Relaxed surfaces of TeZnGeO6 (P-31c)

Miller indices refer to the conventional cell with roughly a = 4.9 Å, c = 8.6 Å. A slab's termination, or an adsorbate's site, needn't be the most stable one. Unless it was free, the lattice is the bulk crystal's, which may come from another functional.

A (11-24) slab (14 Ge, 84 O, 14 Te and 14 Zn atoms), relaxed in r2SCAN:
126
Lattice="8.5307 0 0 0 13.0665 0 0 0 24.6442" pbc="T T F"
O 7.359 4.677 6.777
O 1.171 11.21 6.777
O 1.512 4.683 7.042
O 7.019 11.217 7.042
O 0.096 2.074 7.239
O 5.965 4.687 7.224
O 8.434 8.607 7.239
O 2.566 11.22 7.224
Te 0.091 6.203 7.412
Te 8.439 12.736 7.412
O 5.41 1.784 7.579
O 3.121 8.317 7.579
O 2.841 2.143 7.708
Zn 6.941 2.791 7.686
O 5.69 8.676 7.708
Zn 1.59 9.325 7.686
Ge 1.383 3.075 7.754
Ge 7.148 9.609 7.754
O 7.192 6.423 8.737
O 4.474 6.453 8.723
O 1.339 12.956 8.737
O 4.056 12.987 8.723
O 1.409 6.519 8.879
O 7.122 13.052 8.879
Te 4.245 1.87 8.999
Zn 2.895 5.195 8.951
Ge 5.778 5.154 9.05
Te 4.286 8.403 8.999
Ge 2.753 11.688 9.05
Zn 5.636 11.729 8.951
O 4.362 3.875 9.122
O 4.169 10.408 9.122
O 1.3 3.769 9.412
O 7.134 3.887 9.437
O 7.231 10.302 9.412
O 1.397 10.42 9.437
O 5.681 1.719 10.351
O 8.394 1.803 10.404
O 2.915 1.856 10.445
O 0.137 8.337 10.404
O 2.85 8.252 10.351
O 5.616 8.389 10.445
Ge 7.062 0.446 10.679
Zn 1.407 0.464 10.681
Ge 1.468 6.979 10.679
Zn 7.124 6.997 10.681
Te 8.503 3.723 10.789
Te 0.027 10.256 10.789
O 5.628 5.6 10.917
O 2.903 12.133 10.917
O 0.113 5.644 10.969
O 2.848 5.736 11.009
O 8.417 12.178 10.969
O 5.683 12.27 11.009
O 1.443 3.546 12.037
O 4.143 3.642 12.039
O 7.087 10.08 12.037
O 4.388 10.176 12.039
O 7.147 3.678 12.144
O 1.384 10.212 12.144
Ge 2.847 2.303 12.322
Zn 5.645 2.303 12.322
Te 4.265 5.569 12.322
Zn 2.886 8.836 12.322
Ge 5.684 8.836 12.322
Te 4.265 12.103 12.322
O 7.147 0.927 12.5
O 1.384 7.46 12.5
O 4.143 0.963 12.605
O 1.443 1.059 12.607
O 4.388 7.496 12.605
O 7.087 7.592 12.607
O 5.683 5.402 13.635
O 2.848 11.936 13.635
O 2.903 5.539 13.727
O 8.417 5.494 13.675
O 0.113 12.028 13.675
O 5.628 12.072 13.727
Te 8.503 0.883 13.856
Te 0.027 7.416 13.856
Zn 1.407 4.142 13.964
Ge 7.062 4.16 13.966
Ge 1.468 10.693 13.966
Zn 7.124 10.675 13.964
O 2.915 2.75 14.2
O 8.394 2.802 14.241
O 0.137 9.335 14.241
O 5.616 9.283 14.2
O 5.681 2.887 14.294
O 2.85 9.42 14.294
O 7.134 0.719 15.208
O 1.3 0.836 15.233
O 1.397 7.252 15.208
O 7.231 7.37 15.233
O 4.362 0.73 15.523
O 4.169 7.264 15.523
Te 4.245 2.736 15.646
Ge 2.753 5.984 15.594
Te 4.286 9.269 15.646
Ge 5.778 12.518 15.594
Zn 5.636 5.943 15.694
Zn 2.895 12.477 15.694
O 7.122 4.62 15.766
O 1.409 11.153 15.766
O 1.339 4.716 15.907
O 4.056 4.686 15.921
O 4.474 11.219 15.921
O 7.192 11.249 15.907
Ge 1.383 1.53 16.89
O 2.841 2.463 16.936
Ge 7.148 8.063 16.89
O 5.69 8.996 16.936
Zn 6.941 1.814 16.958
Zn 1.59 8.347 16.958
O 5.41 2.821 17.065
O 3.121 9.355 17.065
Te 8.439 4.936 17.232
Te 0.091 11.469 17.232
O 0.096 2.531 17.406
O 2.566 6.452 17.42
O 8.434 9.065 17.406
O 5.965 12.985 17.42
O 7.019 6.455 17.602
O 1.512 12.989 17.602
O 1.171 6.462 17.867
O 7.359 12.995 17.867

A (11-20) slab (10 Ge, 60 O, 10 Te and 10 Zn atoms), relaxed in r2SCAN:
90
Lattice="8.5307 0 0 0 8.5851 0 0 0 25.9104" pbc="T T F"
O 0.212 1.719 6.892
O 8.318 6.012 6.892
O 5.466 0.867 7.019
O 3.064 5.159 7.019
O 2.777 0.877 7.266
O 5.753 5.169 7.266
Zn 7.067 1.76 7.741
Zn 1.464 6.052 7.741
Ge 1.44 1.986 8.052
Ge 7.091 6.278 8.052
Te 4.241 0.089 8.155
Te 4.29 4.382 8.155
O 2.855 3.09 8.644
O 5.676 7.383 8.644
O 5.603 3.099 8.812
O 2.928 7.392 8.812
O 0.156 3.304 8.874
O 8.375 7.596 8.874
O 1.379 1.061 9.628
O 7.152 5.354 9.628
O 7.052 1.091 9.719
O 1.479 5.383 9.719
O 4.352 1.049 9.759
O 4.178 5.342 9.759
Zn 2.836 2.215 10.521
Ge 5.736 2.166 10.483
Te 0.018 4.281 10.472
Ge 2.795 6.458 10.483
Zn 5.695 6.508 10.521
Te 8.513 8.573 10.472
O 7.08 3.225 11.215
O 1.45 7.518 11.215
O 4.393 3.224 11.318
O 4.137 7.516 11.318
O 1.362 3.231 11.417
O 7.169 7.523 11.417
O 0.096 1.075 12.088
O 5.62 1.072 12.057
O 2.911 5.364 12.057
O 8.435 5.368 12.088
O 2.819 1.078 12.241
O 5.712 5.371 12.241
Te 4.265 0 12.955
Ge 1.418 2.146 12.955
Zn 7.107 2.146 12.955
Te 4.265 4.293 12.955
Zn 1.424 6.439 12.955
Ge 7.113 6.439 12.955
O 2.819 3.215 13.669
O 5.712 7.507 13.669
O 0.096 3.217 13.822
O 8.435 7.51 13.822
O 5.62 3.221 13.853
O 2.911 7.514 13.853
O 1.362 1.062 14.493
O 7.169 5.354 14.493
O 4.393 1.069 14.593
O 4.137 5.361 14.593
O 7.08 1.067 14.695
O 1.45 5.36 14.695
Te 0.018 0.012 15.438
Zn 2.836 2.077 15.389
Ge 5.736 2.127 15.427
Te 8.513 4.304 15.438
Ge 2.795 6.419 15.427
Zn 5.695 6.37 15.389
O 4.352 3.243 16.152
O 7.052 3.202 16.191
O 1.479 7.494 16.191
O 4.178 7.536 16.152
O 1.379 3.231 16.283
O 7.152 7.524 16.283
O 0.156 0.989 17.037
O 8.375 5.282 17.037
O 5.603 1.193 17.098
O 2.928 5.486 17.098
O 2.855 1.202 17.267
O 5.676 5.495 17.267
Te 4.241 4.203 17.755
Te 4.29 8.496 17.755
Ge 1.44 2.307 17.859
Ge 7.091 6.599 17.859
Zn 7.067 2.533 18.169
Zn 1.464 6.825 18.169
O 2.777 3.416 18.645
O 5.753 7.708 18.645
O 5.466 3.426 18.891
O 3.064 7.718 18.891
O 0.212 2.573 19.019
O 8.318 6.866 19.019

A (11-22) slab (10 Ge, 60 O, 10 Te and 10 Zn atoms), relaxed in r2SCAN:
90
Lattice="8.5307 0 0 0 9.8976 0 0 0 24.9402" pbc="T T F"
O 4.392 0.847 7.338
Te 0.169 3.707 7.282
O 0.1 5.748 7.559
O 3.127 5.419 7.807
O 5.836 7.095 7.796
O 0.977 0.78 7.865
Zn 2.781 0.292 7.998
O 5.795 5.607 8.022
Zn 1.816 6.729 8.03
O 6.893 0.686 8.179
O 7.177 3.334 8.2
O 8.386 8.332 8.21
O 4.592 3.331 8.28
Ge 5.412 1.713 8.383
Ge 7.485 6.848 8.396
O 1.519 3.381 8.472
O 2.725 8.314 8.469
Te 8.409 0.141 9.228
Te 4.235 4.957 9.21
O 4.142 6.745 10.048
O 0.044 1.865 10.139
O 7.213 6.649 10.126
O 5.544 1.731 10.187
O 2.832 1.766 10.22
O 1.371 6.773 10.213
Ge 2.726 8.095 10.248
Ge 1.503 3.05 10.297
Zn 7.086 3.179 10.286
Zn 5.607 7.995 10.337
O 2.844 4.374 10.437
O 1.313 9.402 10.428
O 4.113 9.431 10.445
O 0.138 4.479 10.493
O 5.613 4.497 10.577
O 7.089 9.376 10.552
Te 4.186 1.221 11.46
Te 0.038 6.156 11.468
O 1.386 2.94 12.195
O 2.865 7.915 12.16
O 4.358 2.951 12.316
O 8.378 7.902 12.3
O 7.083 3.031 12.364
O 5.663 7.983 12.352
Zn 2.866 4.313 12.47
Ge 5.68 4.313 12.47
Zn 1.355 9.261 12.47
Ge 7.052 9.261 12.47
O 5.663 0.642 12.588
O 8.378 0.723 12.64
O 7.083 5.594 12.576
O 4.358 5.674 12.624
O 1.386 5.685 12.745
O 2.865 0.71 12.78
Te 0.038 2.469 13.472
Te 4.186 7.404 13.481
O 0.138 4.146 14.448
O 5.613 4.128 14.363
O 7.089 9.147 14.388
O 2.844 4.251 14.503
O 1.313 9.121 14.512
O 4.113 9.092 14.495
Zn 5.607 0.63 14.603
Ge 1.503 5.575 14.643
Ge 2.726 0.53 14.692
O 1.371 1.853 14.728
Zn 7.086 5.446 14.654
O 2.832 6.859 14.72
O 7.213 1.976 14.815
O 0.044 6.76 14.801
O 5.544 6.895 14.754
O 4.142 1.88 14.892
Te 4.235 3.668 15.73
Te 8.409 8.485 15.712
O 2.725 0.312 16.472
Ge 7.485 1.777 16.544
O 1.519 5.244 16.468
Ge 5.412 6.912 16.557
O 8.386 0.293 16.73
O 4.592 5.294 16.661
O 7.177 5.291 16.741
O 6.893 7.939 16.761
Zn 1.816 1.896 16.911
O 5.795 3.018 16.918
Zn 2.781 8.333 16.942
O 5.836 1.53 17.145
O 3.127 3.206 17.133
O 0.977 7.845 17.075
O 0.1 2.877 17.382
O 4.392 7.778 17.602
Te 0.169 4.918 17.659

A (11-23) slab (12 Ge, 72 O, 12 Te and 12 Zn atoms), relaxed in r2SCAN with the first 43 atoms held:
108
Lattice="8.5307 0 0 -4.2653 11.3262 0 0 0 25.3639" pbc="T T F"
O 1.454 9.376 10.768
O -1.349 6.692 10.943
Zn -2.844 8.093 10.924
Ge 2.844 8.093 10.924
O -1.349 9.495 10.905
O 4.16 9.458 10.863
O 4.16 6.728 10.985
O 1.454 6.81 11.08
Te 0 0 11.391
O 2.811 4.516 11.701
O 0.105 4.598 11.797
O 5.614 4.635 11.839
O 5.614 1.832 11.876
O 0.105 1.868 11.918
Ge 1.422 3.233 11.857
Zn 7.109 3.233 11.857
O 2.811 1.95 12.014
Te 0 6.466 12.324
O -2.811 10.982 12.634
O -0.105 11.065 12.73
O 2.916 8.298 12.809
Ge -1.422 9.699 12.791
Zn 1.422 9.699 12.791
O 2.916 11.101 12.772
O -0.105 8.334 12.851
O -2.811 8.417 12.947
Te 4.265 1.606 13.257
O -1.454 6.122 13.567
O 1.349 3.438 13.743
Zn 2.844 4.839 13.724
Ge 5.687 4.839 13.724
O 1.349 6.241 13.705
O 4.37 6.205 13.663
O 4.37 3.474 13.785
O 7.077 3.557 13.88
Te 4.265 8.073 14.191
O 5.719 1.262 14.501
O -0.105 1.345 14.596
O 2.916 1.381 14.639
O -1.349 9.904 14.676
O 4.16 9.94 14.718
Zn -2.844 11.306 14.657
Ge 2.844 11.306 14.657
O 4.207 3.627 6.75
O 3.177 6.254 6.834
Zn 5.795 4.528 7.107
O -1.249 3.426 7.159
O 1.344 3.974 7.247
O -2.39 6.444 7.202
Ge 2.972 4.572 7.399
Te 4.37 7.666 7.547
O 1.76 1.261 7.702
O 4.284 10.207 7.713
O 0.332 1.607 7.798
O 5.934 1.387 8.121
O 1.253 9.87 8.088
Zn 2.667 11.128 8.074
O -1.356 10.098 8.172
Ge -2.846 10.936 8.354
Te -0.002 3.423 8.533
O -0.17 5.341 8.857
O -0.174 7.842 8.863
Ge -1.589 6.569 8.981
O 2.939 7.822 8.989
O -2.872 7.934 9.011
O 2.933 5.081 9.141
Zn 1.397 6.562 9.054
O 5.627 5.221 9.238
Te 0.026 9.722 9.472
O 4.377 2.984 9.84
O 4.336 0.337 9.913
Zn 2.841 1.664 9.924
Ge 5.76 1.656 9.906
O 7.149 2.995 9.857
O 1.358 3.078 9.922
O 1.34 0.231 10.032
O 7.153 0.359 10.132
Te 4.275 4.851 10.508
O 1.474 10.018 14.817
Te 0.039 3.2 15.147
O 2.895 7.692 15.44
O -2.873 7.772 15.419
O 2.639 5.044 15.637
Ge 1.312 6.468 15.601
O 0.07 7.76 15.685
O 0.052 5.054 15.758
O 5.258 5.061 16.034
Te 0.003 9.647 16.128
Ge 2.818 1.589 16.442
O 1.379 2.764 16.426
O 7.073 0.308 16.543
Zn 5.639 1.855 16.454
O 7.249 3.027 16.566
O 4.108 0.17 16.663
O 1.511 0.259 16.78
O 4.029 2.657 17.039
Zn -1.537 4.895 17.012
Te 3.723 5.496 17.138
Ge -2.38 7.721 17.105
O -1.504 9.23 17.311
O 2.014 6.529 17.412
Zn 2.822 8.446 17.439
O 1.226 9.44 17.523
O 4.466 7.245 17.722
Te -0.075 0.248 17.856
O -1.489 6.492 17.905
O 4.137 9.776 18.116
O 3.877 4.645 18.697
